Relaxed crystal structures

La5SnSi2O (I4/mcm), relaxed in r2SCAN:
{"group": "I4/mcm", "cell": {"a": 8.498, "c": 14.228}, "sites": [["La", "4c", 0, 0, 0], ["La", "16l", 0.1496, 0.6496, 0.1404], ["Sn", "4a", 0, 0, 0.25], ["Si", "8h", 0.3484, 0.8484, 0], ["O", "4b", 0, 0.5, 0.25]]}

La5PbGe2O (I4/mcm), relaxed in r2SCAN:
{"group": "I4/mcm", "cell": {"a": 8.575, "c": 14.278}, "sites": [["La", "4c", 0, 0, 0], ["La", "16l", 0.1479, 0.6479, 0.1402], ["Pb", "4a", 0, 0, 0.25], ["Ge", "8h", 0.3457, 0.8457, 0], ["O", "4b", 0, 0.5, 0.25]]}

SrLa4Ge2BiO (I4/mcm), relaxed in r2SCAN:
{"group": "I4/mcm", "cell": {"a": 8.663, "c": 14.246}, "sites": [["Sr", "4c", 0, 0, 0], ["La", "16l", 0.145, 0.645, 0.1379], ["Bi", "4a", 0, 0, 0.25], ["Ge", "8h", 0.3439, 0.8439, 0], ["O", "4b", 0, 0.5, 0.25]]}

La5PbSi2O (I4/mcm), relaxed in r2SCAN:
{"group": "I4/mcm", "cell": {"a": 8.523, "c": 14.258}, "sites": [["La", "4c", 0, 0, 0], ["La", "16l", 0.1484, 0.6484, 0.1396], ["Pb", "4a", 0, 0, 0.25], ["Si", "8h", 0.3471, 0.8471, 0], ["O", "4b", 0, 0.5, 0.25]]}

La5PbSi2O (P4/ncc), relaxed in r2SCAN:
{"group": "P4/ncc", "origin": 2, "cell": {"a": 8.504, "c": 14.305}, "sites": [["La", "4c", 0.25, 0.25, 0.2674], ["La", "16g", 0.4056, 0.8914, 0.3898], ["Pb", "4c", 0.25, 0.25, 0.5053], ["Si", "8f", 0.4026, 0.5974, 0.25], ["O", "4b", 0.75, 0.25, 0]]}

La5Si3O (P63/mcm), relaxed in r2SCAN:
{"group": "P6_3/mcm", "cell": {"a": 8.944, "c": 6.722}, "sites": [["La", "4d", "1/3", "2/3", 0], ["La", "6g", 0.2296, 0, 0.25], ["Si", "6g", 0.6015, 0, 0.25], ["O", "2b", 0, 0, 0]]}

La5HgAs2O (I4/mcm), relaxed in r2SCAN:
{"group": "I4/mcm", "cell": {"a": 8.43, "c": 14.111}, "sites": [["La", "4c", 0, 0, 0], ["La", "16l", 0.1521, 0.6521, 0.1424], ["Hg", "4a", 0, 0, 0.25], ["As", "8h", 0.3484, 0.8484, 0], ["O", "4b", 0, 0.5, 0.25]]}

Ca2La3RuPb3 (P63/mcm), relaxed in r2SCAN:
{"group": "P6_3/mcm", "cell": {"a": 9.77, "c": 6.731}, "sites": [["Ca", "4d", "1/3", "2/3", 0], ["La", "6g", 0.2361, 0, 0.25], ["Pb", "6g", 0.5872, 0, 0.25], ["Ru", "2b", 0, 0, 0]]}

La5RuPb3 (P63/mcm), relaxed in r2SCAN:
{"group": "P6_3/mcm", "cell": {"a": 9.787, "c": 7.022}, "sites": [["La", "4d", "1/3", "2/3", 0], ["La", "6g", 0.2312, 0, 0.25], ["Pb", "6g", 0.5922, 0, 0.25], ["Ru", "2b", 0, 0, 0]]}

La5Ga2O2 (Ima2), relaxed in r2SCAN:
{"group": "Ima2", "cell": {"a": 19.718, "b": 7.112, "c": 6.89}, "sites": [["Ga", "8c", 0.108, 0.0172, 0.498], ["O", "4a", 0, 0, 0.0096], ["O", "4b", 0.25, 0.9183, 0.9513], ["La", "8c", 0.9873, 0.2532, 0.258], ["La", "8c", 0.1448, 0.0585, 0.028], ["La", "4b", 0.25, 0.8877, 0.5998]]}

La3Mg3PdGe2 (P-62m), relaxed in r2SCAN:
{"group": "P-62m", "cell": {"a": 7.537, "c": 4.508}, "sites": [["La", "3g", 0.5881, 0, 0.5], ["Mg", "3f", 0.2362, 0, 0], ["Ge", "2c", "1/3", "2/3", 0], ["Pd", "1b", 0, 0, 0.5]]}

La3Mg3PtGe2 (P-62m), relaxed in r2SCAN:
{"group": "P-62m", "cell": {"a": 7.499, "c": 4.511}, "sites": [["La", "3g", 0.591, 0, 0.5], ["Mg", "3f", 0.234, 0, 0], ["Ge", "2c", "1/3", "2/3", 0], ["Pt", "1b", 0, 0, 0.5]]}

LaMg2Pt (Cmcm), no spin, relaxed in r2SCAN:
{"group": "Cmcm", "cell": {"a": 4.314, "b": 10.457, "c": 8.3}, "sites": [["La", "4c", 0, 0.4406, 0.25], ["Pt", "4c", 0, 0.7256, 0.25], ["Mg", "8f", 0, 0.157, 0.0552]]}

La3Mg3PtSi2 (P-62m), relaxed in r2SCAN:
{"group": "P-62m", "cell": {"a": 7.463, "c": 4.497}, "sites": [["La", "3g", 0.5899, 0, 0.5], ["Mg", "3f", 0.236, 0, 0], ["Si", "2c", "1/3", "2/3", 0], ["Pt", "1b", 0, 0, 0.5]]}

La2MgSi2 (P4/mbm), no spin, relaxed in r2SCAN:
{"group": "P4/mbm", "cell": {"a": 7.523, "c": 4.504}, "sites": [["La", "4h", 0.18, 0.68, 0.5], ["Mg", "2a", 0, 0, 0], ["Si", "4g", 0.3874, 0.8874, 0]]}
